Relaxed structures: amorphous SiO2/HfO2 with an oxide layer of 75% Pa and 25% Ta

Each slab has the added oxide between SiO2 below and HfO2 above. Learned potentials melted, quenched and relaxed it. DFT then relaxed only its middle, for up to 12 steps.

A slab (Hf24O116Pa6Si24Ta2), relaxed in r2SCAN:
172
Lattice="10.5 0 0 0 10.5 0 0 0 30" pbc="T T F"
O 3.889 1.062 5.537
O 4.682 3.587 5.453
O 5.248 6.187 5.53
O 7.399 4.626 5.565
O 4.439 8.883 5.627
O 2.062 2.992 5.89
Si 5.783 4.693 5.948
O 0.279 1.008 5.97
O 9.86 3.636 6.141
Si 3.622 2.554 6.176
O 8.658 9.953 6.226
O 9.553 6.292 6.299
Si 5.192 7.603 6.325
Si 4.602 10.347 6.334
O 6.201 0.14 6.502
Si 0.587 2.57 6.462
Si 8.778 4.847 6.465
O 6.732 8.081 6.602
O 0.325 8.695 6.737
Si 10.162 10.208 6.767
Si 7.301 9.563 7.005
Si 10.303 7.266 7.39
O 5.727 4.439 7.541
O 4.367 7.405 7.695
O 3.867 2.398 7.796
O 4.069 10.345 7.88
O 8.222 4.952 8.012
O 1.017 6.368 8.007
O 0.714 2.523 8.077
O 10.142 0.188 8.321
O 9.318 7.638 8.635
O 7.586 9.566 8.607
Si 6.739 4.906 8.698
Si 4.22 1.172 8.822
Si 10.347 1.604 9.088
Si 4.479 6.776 9.169
O 5.986 6.172 9.271
O 3.21 5.838 9.353
O 9.055 2.49 9.537
Si 1.687 6.343 9.464
Si 8.463 8.632 9.57
O 5.58 0.864 9.674
O 6.884 3.837 9.915
O 3.213 1.523 10.088
O 1.497 7.856 10.066
O 1.02 5.265 10.432
O 4.619 7.753 10.444
O 0.535 1.222 10.491
O 7.404 7.937 10.521
O 9.609 9.271 10.506
Si 8.323 3.499 10.597
O 9.024 4.953 10.82
Si 0.367 8.435 11.095
Si 5.86 0.477 11.243
Si 6 7.958 11.305
O 7.445 0.707 11.418
Si 10.353 5.517 11.52
Si 3.301 1.98 11.666
O 10.271 7.118 11.822
O 5.673 9.466 11.803
Si 0.653 0.654 12.004
O 1.057 9.553 12.027
O 8.25 2.961 12.118
O 3.251 3.54 12.073
O 4.788 1.366 12.167
O 6.29 6.81 12.406
O 2.05 1.33 12.519
Si 8.176 1.437 12.694
O 9.75 0.919 12.813
O 0.346 4.771 12.857
O 3.576 6.562 13.397
Si 7.033 6.386 13.789
O 7.138 1.262 13.916
Pa 2.738 4.711 13.864
O 8.639 6.066 13.871
O 4.264 10.013 14.226
O 6.186 5.188 14.45
Pa 3.042 8.332 14.53
O 1.324 6.503 14.601
O 6.894 7.783 14.646
O 1.2 9.402 14.696
Hf 5.253 1.129 14.8
O 4.492 3.073 14.752
Ta 10.242 5.317 14.755
O 1.317 3.992 15.03
O 9.234 3.791 15.259
Hf 5.363 4.346 16.046
O 4.619 7.905 16.023
O 9.011 8.712 15.998
O 3.616 5.36 16.212
O 6.392 0.159 16.343
Ta 0.268 9.166 16.338
O 3.827 1.088 16.414
O 6.806 2.962 16.535
Pa 6.803 8.567 16.489
O 9.844 5.878 16.641
O 2.145 8.116 16.576
O 0.024 0.458 16.71
Hf 8.347 4.376 16.89
O 6.806 5.777 16.951
Pa 3.396 6.844 17.782
Hf 6.734 1.575 18.122
O 4.852 3.047 18.109
O 8.686 2.806 18.214
O 0.366 8.471 18.194
Pa 3.305 1.505 18.303
O 1.372 2.788 18.389
O 5.506 8.111 18.359
O 8.221 7.819 18.476
O 8.236 0.177 18.588
Pa 10.248 1.296 18.684
O 1.498 5.705 18.651
O 1.615 0.148 18.767
O 5.171 0.381 18.771
O 8.476 5.273 18.843
O 4.897 5.548 18.779
Hf 10.149 6.594 18.838
Hf 6.719 6.492 19.117
O 3.076 8.047 19.492
O 6.724 2.684 19.88
O 3.259 2.656 20.148
Hf 4.881 3.937 20.096
Hf 1.522 4.072 20.079
Hf 1.419 9.129 20.118
Hf 8.376 9.14 20.145
Hf 5.061 9.314 20.137
Hf 8.461 3.761 20.225
O 10.176 2.636 20.358
O 10.178 7.843 20.428
O 10.262 5.16 20.55
O 10.161 10.395 20.513
O 6.695 5.094 20.643
O 6.701 7.867 20.559
O 3.2 5.101 20.661
O 3.266 10.26 20.655
O 6.748 10.355 20.686
O 1.464 3.968 22.268
O 4.962 3.968 22.267
O 8.458 3.97 22.27
O 1.473 9.218 22.264
O 4.974 9.218 22.269
O 8.469 9.22 22.265
O 1.466 1.247 22.458
O 4.967 1.246 22.465
O 8.466 1.25 22.461
O 1.467 6.497 22.462
O 4.969 6.497 22.464
O 8.468 6.497 22.463
Hf 3.216 0.133 22.748
Hf 10.216 0.135 22.744
Hf 3.217 5.384 22.749
Hf 6.717 0.133 22.751
Hf 6.716 5.382 22.752
Hf 10.216 5.384 22.75
Hf 1.47 7.971 23.85
Hf 1.464 2.719 23.851
Hf 4.963 2.721 23.853
Hf 8.463 2.72 23.855
Hf 4.971 7.97 23.854
Hf 8.47 7.971 23.851
O 3.212 4.018 24.225
O 6.707 4.015 24.228
O 10.209 4.015 24.224
O 3.221 9.269 24.225
O 6.722 9.267 24.227
O 10.219 9.266 24.217
O 3.211 1.575 24.273
O 6.715 1.573 24.279
O 10.216 1.572 24.275
O 3.219 6.827 24.273
O 6.721 6.823 24.279
O 10.22 6.824 24.278

A slab (Hf24O116Pa6Si24Ta2), relaxed in r2SCAN:
172
Lattice="10.5 0 0 0 10.5 0 0 0 30" pbc="T T F"
O 6.337 0.711 5.424
O 6.951 3.549 5.354
O 4.456 2.57 5.725
O 8.089 6.135 5.68
O 9.718 8.455 5.737
Si 6.037 2.273 5.866
O 7.079 8.586 5.906
O 1.895 8.942 5.888
O 0.237 0.528 6.031
Si 7.242 4.876 6.327
Si 8.378 7.651 6.272
Si 0.393 9.435 6.33
Si 6.135 9.835 6.346
O 2.039 2.406 6.362
O 3.613 6.975 6.416
O 4.548 9.423 6.396
O 5.799 5.492 6.72
Si 3.227 8.515 6.744
Si 0.662 1.818 6.937
O 9.952 2.892 6.852
Si 3.451 2.865 6.981
O 3.433 4.455 7.263
Si 4.321 5.8 7.286
O 6.229 2.314 7.464
O 8.01 4.345 7.671
O 6.647 10.227 7.843
O 8.595 7.397 7.86
O 0.296 9.447 7.943
Si 8.977 3.139 8.135
O 2.76 8.645 8.317
O 3.767 2.085 8.398
Si 6.831 1.205 8.464
O 0.946 1.65 8.548
O 8.358 1.677 8.566
O 4.397 6.359 8.783
Si 1.286 8.733 9.005
O 0.512 7.299 9.182
Si 9.356 7.399 9.316
O 9.832 3.445 9.465
O 5.9 1.279 9.776
Si 4.454 2.008 9.871
Si 0.621 2.539 9.854
O 8.902 8.778 10.085
Si 5.062 6.483 10.233
O 6.462 5.688 10.264
O 8.974 6.145 10.253
O 1.584 3.729 10.393
O 1.414 9.519 10.383
O 4.716 3.442 10.553
O 5.321 8.023 10.64
O 3.496 1.184 10.877
O 0.394 1.402 11.035
Si 7.803 5.455 11.14
O 8.249 0.729 11.239
O 8.026 3.862 11.349
O 4.071 5.804 11.327
Si 8.56 9.655 11.414
Si 0.859 10.408 11.594
Si 4.277 4.289 11.861
Si 1.454 4.213 11.966
Si 5.675 8.654 12.099
O 7.267 9.018 12.151
O 10.011 9.755 12.25
O 4.691 9.891 12.336
Si 3.595 0.56 12.383
Pa 8.792 2.355 12.55
O 2.9 3.703 12.481
O 1.394 5.776 12.483
O 0.127 3.517 12.562
O 7.687 6.054 12.638
O 2.055 0.064 12.668
O 5.342 4.268 13.082
O 5.333 7.601 13.277
O 7.009 2.199 13.436
O 4.084 1.527 13.558
Si 1.565 6.079 14.076
Pa 6.446 6.177 14.397
Hf 5.353 2.704 14.489
O 1.834 7.591 14.618
O 9.347 2.773 14.84
O 2.629 5.062 14.778
O 0.094 5.832 14.824
O 8.264 0.06 15.174
O 7.488 7.714 15.226
O 5.377 4.448 15.607
O 7.894 5.069 15.716
O 6.724 2.263 16.032
O 4.903 6.87 15.987
Ta 9.831 4.468 16.111
Ta 8.641 1.526 16.174
Pa 3.658 8.369 16.34
O 4.128 2.344 16.386
Hf 0.512 7.559 16.356
O 5.485 9.8 16.434
Hf 7.562 9.085 16.627
O 1.843 9.331 16.623
O 0.899 3.582 16.658
O 9.653 8.954 16.749
Pa 3.245 4.549 16.781
O 2.309 6.559 17.041
O 10.168 1.127 17.225
O 8.786 3.347 17.33
Hf 6.755 4.08 17.251
O 10.126 5.951 17.317
Hf 5.351 1.106 17.449
O 7.538 0.493 17.716
O 4.887 4.671 18.132
Hf 0.421 10.004 18.228
O 7.415 8.159 18.381
O 3.909 8.316 18.421
O 0.795 8.031 18.473
O 6.344 2.525 18.594
O 2.132 4.442 18.621
O 1.738 1.001 18.804
Hf 0.712 2.826 18.863
O 7.34 4.954 18.951
O 4.517 0.548 19.098
Hf 0.882 6.144 19.191
O 10.253 4.466 19.56
O 9.395 9.876 19.602
O 9.476 2.092 19.759
Pa 7.78 1.18 19.909
Hf 5.439 4.428 20.149
Hf 8.221 8.211 20.13
O 9.62 6.75 20.155
Hf 3.117 1.337 20.371
O 4.573 6.287 20.366
O 4.268 2.976 20.483
Hf 8.574 4.972 20.501
Pa 3.761 8.084 20.478
O 1.622 2.7 20.682
O 1.991 6.75 20.727
O 2.585 9.863 20.84
O 7.018 9.887 20.778
O 7.176 3.254 20.878
O 7.207 6.501 20.908
O 0.221 1.241 22.443
O 5.47 1.242 22.45
O 0.221 4.742 22.445
O 0.222 8.241 22.445
O 5.471 8.24 22.45
O 5.47 4.741 22.451
O 2.748 1.236 22.645
O 7.996 1.236 22.645
O 2.748 4.737 22.643
O 7.997 4.737 22.645
O 2.749 8.237 22.642
O 7.999 8.236 22.646
Hf 1.636 2.986 22.928
Hf 6.884 2.987 22.934
Hf 1.636 6.486 22.928
Hf 6.885 6.486 22.934
Hf 1.636 9.986 22.929
Hf 6.886 9.985 22.934
Hf 4.221 1.235 24.035
Hf 9.473 1.236 24.029
Hf 4.22 4.736 24.034
Hf 9.472 4.736 24.03
Hf 4.221 8.235 24.033
Hf 9.473 8.235 24.032
O 0.268 2.988 24.4
O 5.517 2.988 24.408
O 0.269 6.489 24.402
O 5.516 6.489 24.408
O 0.268 9.99 24.402
O 5.517 9.988 24.406
O 3.076 2.987 24.456
O 8.328 2.987 24.456
O 3.075 6.486 24.455
O 8.328 6.485 24.459
O 3.076 9.986 24.456
O 8.328 9.986 24.457

A slab (Hf24O116Pa6Si24Ta2), relaxed in r2SCAN:
172
Lattice="10.5 0 0 0 10.5 0 0 0 30" pbc="T T F"
O 7.549 8.555 5.378
O 10.416 8.448 5.515
O 9.002 6.321 5.56
O 5.518 10.246 5.723
O 6.22 2.295 5.91
Si 8.935 7.883 5.92
O 3.552 1.296 6.02
O 8.865 1.651 6.103
O 2.268 9.375 6.132
O 0.997 1.225 6.248
O 2.024 6.709 6.172
O 0.493 4.634 6.318
Si 5.123 1.172 6.4
O 8.237 4.099 6.37
Si 1.264 8.144 6.419
Si 6.49 9.203 6.457
Si 7.66 2.62 6.622
Si 9.44 5.14 6.588
Si 2.34 0.419 6.654
Si 1.809 5.321 7.039
Si 10.136 1.412 7.073
O 3.163 4.462 7.341
O 5.609 8.139 7.313
O 8.773 8.165 7.528
O 7.305 10.165 7.506
O 9.89 0.076 7.952
O 5.156 1.197 8.038
O 0.75 8.021 7.968
O 10.246 2.674 8.102
O 9.471 5.821 8.066
O 7.465 2.416 8.226
Si 8.641 9.618 8.23
O 2.434 0.303 8.264
O 1.423 5.681 8.592
O 5.323 3.706 8.738
Si 4.047 4.688 8.733
O 4.529 6.225 8.744
Si 0.167 6.698 8.764
Si 5.025 7.752 8.789
Si 6.013 2.256 8.935
O 3.753 8.69 9.205
Si 2.949 10.011 9.584
Si 10.258 2.554 9.764
O 8.429 9.673 9.797
O 3.085 4.299 9.935
O 6.195 7.945 9.908
O 10.045 6.941 10.218
O 8.86 1.882 10.262
O 0.909 1.58 10.386
O 6.029 1.816 10.518
O 10.448 3.968 10.546
O 1.68 9.628 10.528
O 3.9 0.38 10.57
Ta 8.318 0.408 11.297
Si 0.992 0.296 11.405
Si 9.034 6.48 11.434
Si 6.73 8.309 11.411
Si 4.713 1.409 11.468
Si 3.346 4.229 11.506
O 7.74 5.472 11.507
O 6.694 9.911 11.679
O 3.778 2.695 11.776
O 8.295 7.895 11.781
O 4.558 5.165 11.948
O 9.991 10.352 11.893
Si 0.375 4.375 12.08
O 1.971 4.61 12.243
O 10.107 5.754 12.454
O 5.839 7.524 12.495
O 1.736 0.659 12.781
O 7.992 1.577 12.823
O 5.043 1.037 13.036
O 0.064 3.161 13.122
Pa 6.239 5.579 13.152
O 5.78 3.393 13.841
Si 4.672 2.207 14.145
Hf 1.005 1.844 14.193
O 3.091 2.446 14.473
O 4.826 6.147 14.721
O 7.697 6.213 14.655
Pa 7.543 1.722 14.801
O 7.819 10.106 14.989
O 10.107 0.754 15.161
O 8.742 3.274 15.503
O 5.213 1.76 15.649
O 1.119 2.832 16.008
Si 8.113 6.291 16.205
O 9.736 5.939 16.398
Ta 4.346 6.483 16.449
O 2.653 7.169 16.359
Pa 9.15 9.866 16.571
O 4.085 4.536 16.724
Hf 10.154 3.914 16.772
O 5.387 8.021 16.767
O 7.736 1.133 16.926
Pa 3.261 2.718 16.872
O 8.013 7.802 16.886
O 7.185 5.281 17.09
O 0.407 8.842 17.13
O 2.626 0.875 17.348
O 1.365 4.944 17.354
Hf 1.011 6.967 17.512
O 9.981 0.47 18.411
Hf 6.475 8.139 18.382
O 4.984 6.238 18.551
O 5.103 2.907 18.714
O 7.731 3.034 18.747
O 10.261 3.412 18.709
O 7.876 9.641 18.687
Pa 6.676 1.24 18.779
O 5.424 9.989 18.764
O 2.453 3.021 18.961
Hf 6.589 4.741 19.003
Pa 1.429 0.188 19.139
O 10.312 6.376 19.081
O 2.339 6.55 19.178
O 7.344 6.6 19.334
Hf 1.341 4.724 19.442
O 2.877 9.211 19.389
Hf 4.001 6.335 20.345
O 0.435 9.151 20.305
Hf 3.911 2.899 20.433
Hf 9.212 2.912 20.384
Hf 9.127 9.938 20.416
O 2.942 1.054 20.541
O 8.027 1.207 20.499
Hf 8.964 6.37 20.509
Hf 4.303 9.976 20.452
O 7.983 4.58 20.599
O 5.323 4.736 20.741
O 5.425 1.279 20.822
O 2.846 4.661 20.832
O 5.14 8.097 20.784
O 0.111 1.306 20.864
O 0.032 4.629 20.98
O 8.394 8.226 20.957
O 4.229 2.974 22.546
O 9.481 2.978 22.536
O 4.23 6.471 22.545
O 9.481 6.47 22.535
O 4.234 9.971 22.544
O 9.484 9.97 22.535
O 1.508 2.966 22.737
O 6.755 2.97 22.741
O 1.508 6.466 22.739
O 6.757 6.469 22.741
O 1.511 9.967 22.734
O 6.758 9.969 22.736
Hf 0.399 1.215 23.019
Hf 5.646 1.218 23.029
Hf 0.395 4.716 23.022
Hf 5.643 4.72 23.031
Hf 0.398 8.215 23.02
Hf 5.646 8.22 23.029
Hf 2.979 2.965 24.13
Hf 8.233 2.969 24.123
Hf 2.98 6.465 24.13
Hf 8.234 6.467 24.124
Hf 2.981 9.965 24.127
Hf 8.235 9.968 24.121
O 4.276 1.219 24.501
O 9.528 1.221 24.489
O 4.274 4.72 24.504
O 9.527 4.721 24.497
O 4.276 8.218 24.5
O 9.528 8.218 24.492
O 1.834 1.214 24.551
O 7.089 1.218 24.55
O 1.833 4.714 24.552
O 7.087 4.719 24.554
O 1.834 8.217 24.551
O 7.088 8.22 24.552

A slab (Hf24O116Pa6Si24Ta2), relaxed in r2SCAN:
172
Lattice="10.5 0 0 0 10.5 0 0 0 30" pbc="T T F"
O 5.884 4.93 5.368
O 6.747 2.186 5.455
O 7.482 9.965 5.521
O 4.007 6.961 5.653
O 6.456 7.503 5.666
O 4.28 2.982 5.817
O 2.395 1.121 5.937
O 2.08 8.963 5.861
Si 5.82 3.424 6.024
O 1.711 3.65 6.021
O 1.597 6.34 5.99
Si 5.43 6.338 6.096
Si 7.099 0.85 6.321
Si 2.645 7.499 6.342
Si 7.484 8.54 6.332
O 9.919 5.189 6.44
O 8.898 7.745 6.379
Si 2.865 2.581 6.457
Si 1.023 4.974 6.632
Si 1.762 10.338 6.691
O 0.201 0.15 7.021
O 5.765 0.5 7.221
O 8.332 1.097 7.341
Si 9.241 6.435 7.269
O 6.34 3.605 7.565
O 5.428 6.012 7.711
O 2.886 7.628 7.947
O 7.07 8.876 7.88
O 7.943 5.783 7.961
O 3.097 2.569 8.057
O 2.472 10.2 8.135
Si 9.657 0.679 8.151
O 1.308 4.886 8.234
Si 6.574 5.019 8.348
O 10.321 6.966 8.391
Si 6.027 9.979 8.471
O 10.076 2.051 8.945
Si 3.154 8.936 8.869
O 4.735 9.194 8.999
Si 0.687 5.962 9.278
O 9.508 10.028 9.328
Si 3.611 2.443 9.572
O 6.787 0.191 9.716
O 5.179 2.091 9.743
O 6.168 4.944 9.908
O 7.774 2.714 10.09
O 3.587 3.963 10.13
O 1.786 6.739 10.14
O 10.147 5.326 10.337
O 2.74 1.386 10.416
Si 6.553 1.625 10.446
Si 9.326 2.302 10.385
O 2.753 9.158 10.428
Si 4.823 4.787 10.796
Si 9.684 10.084 10.971
Si 2.311 0.021 11.203
O 4.11 6.187 11.151
O 10.375 3.049 11.347
O 0.722 10.412 11.257
O 8.995 1.023 11.379
Si 2.538 6.29 11.496
Si 0.123 4.597 11.7
O 1.685 4.961 11.997
O 9.015 9.055 12.006
O 6.473 1.493 12.052
O 5.218 4.08 12.195
O 2.417 7.382 12.639
O 2.901 0.134 12.698
O 9.65 4.934 12.922
O 0.479 8.708 13.501
Pa 7.713 1.413 13.8
O 3.237 2.519 13.891
Si 1.539 7.605 13.942
Ta 4.532 3.859 13.959
O 3.856 5.604 14.041
Ta 9.128 8.944 14.021
O 7.317 9.908 13.956
Si 3.114 0.867 14.13
O 8.444 7.19 14.247
O 6.167 2.945 14.355
O 9.526 0.385 14.471
O 4.547 0.379 14.719
O 0.723 6.364 14.693
Pa 9.211 5.354 14.94
O 8.524 3.346 15.003
O 5.52 8.003 15.092
O 1.913 0.66 15.165
O 2.498 7.921 15.226
O 4.957 4.379 15.901
Pa 4.341 6.667 15.905
O 10.105 8.654 15.865
O 7.014 1.25 15.977
Pa 5.677 9.932 16.26
O 7.546 5.354 16.44
Pa 0.274 0.319 16.553
Pa 6.718 3.298 16.637
Hf 1.031 7.304 16.716
O 7.593 9.086 16.655
O 10.119 2.034 16.884
O 2.692 5.811 16.905
O 9.997 5.902 17.019
O 4.33 8.4 17.337
O 1.561 9.096 17.395
O 3.942 0.469 17.471
O 5.257 2.75 18.133
Hf 8.469 5.812 18.39
O 6.471 10.423 18.48
O 1.639 0.738 18.581
O 1.73 3.612 18.61
O 7.472 4.008 18.611
O 7.028 7.232 18.588
Hf 8.04 9.116 18.559
Hf 3.118 9.522 18.619
O 1.71 7.01 18.748
O 9.638 10.287 18.709
Hf 3.248 2.102 18.801
Hf 2.845 5.285 18.959
O 4.703 5.951 19.063
O 9.458 7.644 19.065
O 9.797 5.268 19.871
O 3.857 0.665 19.998
O 3.92 3.681 19.966
Hf 5.935 3.712 20.042
O 4.483 8.754 20.036
Hf 0.396 0.47 20.169
O 9.71 2.077 20.228
Hf 0.394 3.585 20.248
Hf 0.447 7.131 20.245
Hf 5.783 7.213 20.163
Hf 5.707 0.103 20.291
O 1.355 9.03 20.565
O 7.07 8.977 20.646
O 6.605 1.938 20.681
O 1.745 2.024 20.748
O 1.75 5.452 20.727
O 6.818 5.466 20.739
O 0.478 0.227 22.356
O 5.73 0.224 22.358
O 0.475 3.714 22.366
O 5.726 3.714 22.36
O 0.477 7.213 22.355
O 5.728 7.215 22.353
O 3.003 0.217 22.547
O 2.999 7.211 22.544
O 8.253 0.221 22.554
O 2.999 3.713 22.56
O 8.251 3.718 22.563
O 8.25 7.219 22.551
Hf 1.883 1.964 22.846
Hf 7.135 1.968 22.848
Hf 1.883 5.462 22.845
Hf 7.135 5.467 22.842
Hf 1.887 8.965 22.833
Hf 7.138 8.969 22.841
Hf 4.469 0.214 23.937
Hf 9.722 0.218 23.941
Hf 4.471 3.712 23.943
Hf 9.719 3.717 23.949
Hf 4.468 7.212 23.932
Hf 9.719 7.217 23.938
O 0.511 1.964 24.319
O 5.759 1.966 24.317
O 0.509 5.469 24.317
O 5.759 5.466 24.309
O 0.511 8.969 24.3
O 5.759 8.965 24.305
O 3.32 1.96 24.372
O 8.571 1.967 24.376
O 3.321 5.467 24.369
O 8.569 5.472 24.371
O 3.32 8.962 24.358
O 8.572 8.968 24.369

A slab (Hf24O116Pa6Si24Ta2), relaxed in r2SCAN:
172
Lattice="10.5 0 0 0 10.5 0 0 0 30" pbc="T T F"
O 0.84 8.941 5.308
O 9.098 7.178 5.55
O 5.346 7.885 5.627
O 3.725 9.862 5.571
O 8.989 4.465 5.812
O 6.382 10.398 5.761
O 1.665 0.791 5.874
O 8.192 1.866 5.967
O 2.261 3.598 6.039
O 4.191 5.452 6.003
O 6.791 5.821 6.027
Si 2.143 9.735 6.012
Si 9.937 8.491 6.087
Si 5.168 9.394 6.194
O 8.937 9.77 6.176
Si 8.383 5.905 6.297
Si 5.375 6.476 6.425
Si 7.77 0.373 6.475
Si 1.586 2.216 6.637
Si 9.028 3.075 6.664
O 0.037 2.566 6.843
Si 2.922 4.879 6.831
O 1.899 6.135 7.07
O 2.336 8.826 7.373
O 10.449 7.977 7.541
Si 1.474 7.513 7.849
O 5.347 9.317 7.823
O 8.534 5.994 7.922
O 2.355 1.893 8.023
O 5.153 6.781 8.022
O 7.542 0.557 8.071
O 8.458 3.424 8.162
O 3.437 4.273 8.261
Si 5.214 8.133 8.938
Si 8.52 4.809 9.032
Si 2.932 2.97 9.076
O 1.593 7.313 9.44
Si 7.234 10.252 9.509
O 6.677 8.66 9.613
O 4.236 2.275 9.717
O 9.868 4.913 9.904
O 4.018 8.165 9.943
O 7.268 4.978 10.043
O 6.122 0.63 10.29
O 1.887 3.135 10.323
O 8.623 10.382 10.327
Si 4.738 1.234 10.829
Si 1.191 7.771 10.939
O 0.248 9.06 10.884
O 3.668 0.017 11.102
O 0.258 1.224 11.264
Si 3.825 8.932 11.357
Si 9.867 10.346 11.357
Si 10.126 5.178 11.479
Si 1.097 2.563 11.645
O 0.599 6.441 11.634
Si 7.222 4.987 11.664
O 2.478 8.185 11.887
O 7.05 3.467 12.143
O 0.138 3.801 12.12
O 4.895 2.039 12.225
O 8.69 5.538 12.21
O 6.132 6.064 12.182
O 5.158 8.632 12.197
O 9.386 10.107 12.879
O 2.03 2.342 12.97
Si 6.271 2.33 13.028
Si 5.895 7.455 13.022
O 6.975 0.874 13.189
O 7.307 7.945 13.65
O 2.344 5.025 13.957
O 0.093 7.003 14.199
O 4.76 7.116 14.169
O 6.109 2.985 14.493
Pa 8.185 10.348 14.597
Ta 2.287 3.255 14.668
O 2.125 8.958 14.754
O 8.763 1.796 14.895
Pa 8.602 6.364 14.894
Pa 2.055 6.955 14.86
O 8.269 4.373 14.968
O 3.739 2.533 15.517
O 0.833 2.543 15.646
O 10.133 10.12 15.612
Si 5.337 7.33 15.728
O 6.586 6.326 15.835
Ta 7.448 2.804 15.883
O 5.78 8.883 15.877
O 6.837 0.905 16.173
O 10.334 5.597 16.355
O 8.841 7.795 16.388
O 2.355 4.475 16.48
O 3.93 7.042 16.513
Pa 1.416 10.113 16.51
O 1.498 7.739 16.937
O 3.301 10.279 16.941
O 8.786 3.233 17.347
O 6.262 3.628 17.318
Pa 0.383 3.818 17.398
Hf 5.511 10.148 17.409
Pa 4.085 3.426 17.6
Hf 10.095 7.262 17.803
O 2.248 2.415 18.116
O 0.102 9.312 18.221
O 5.108 1.503 18.308
O 7.109 9.629 18.42
Hf 3.037 7.196 18.477
O 4.146 5.424 18.596
O 9.453 5.338 18.71
O 4.64 8.783 18.734
O 1.281 5.969 18.816
Hf 7.773 4.135 19.068
O 6.76 5.783 19.091
O 0.064 2.325 19.186
O 7.546 2.09 19.646
O 2.265 8.923 19.576
O 9.184 7.799 19.657
O 3.902 3.18 19.872
Hf 2.143 2.118 20.184
Hf 7.579 8.995 20.165
Hf 0.331 9.168 20.219
Hf 5.489 1.869 20.253
Hf 5.275 5.749 20.329
O 3.678 0.684 20.506
Hf 0.068 5.47 20.463
O 3.715 7.088 20.464
Hf 4.061 9.156 20.624
O 9.053 10.357 20.555
Hf 9.262 1.89 20.652
O 9.053 3.979 20.729
O 6.144 3.869 20.84
O 6.132 0.009 20.91
O 0.982 0.533 20.934
O 1.259 3.877 20.92
O 6.221 7.562 20.933
O 0.731 7.31 21.034
O 7.78 2.09 22.544
O 7.784 5.576 22.544
O 7.778 9.078 22.544
O 2.532 2.079 22.553
O 2.534 5.585 22.551
O 2.53 9.081 22.552
O 0.006 2.083 22.739
O 5.254 2.083 22.739
O 0.009 5.584 22.744
O 5.257 5.582 22.737
O 0.004 9.083 22.738
O 5.253 9.083 22.74
Hf 1.123 0.333 23.035
Hf 6.37 0.333 23.027
Hf 1.126 3.833 23.035
Hf 6.377 3.833 23.03
Hf 1.125 7.334 23.037
Hf 6.372 7.333 23.026
Hf 3.791 2.081 24.135
Hf 9.038 2.082 24.128
Hf 3.794 5.581 24.133
Hf 9.038 5.58 24.13
Hf 3.788 9.081 24.135
Hf 9.037 9.081 24.127
O 2.497 0.331 24.506
O 7.747 0.334 24.492
O 2.502 3.834 24.505
O 7.75 3.834 24.505
O 2.5 7.334 24.508
O 7.748 7.33 24.496
O 4.94 0.332 24.559
O 10.187 0.332 24.556
O 4.944 3.832 24.557
O 10.191 3.831 24.558
O 4.942 7.331 24.556
O 10.189 7.334 24.56
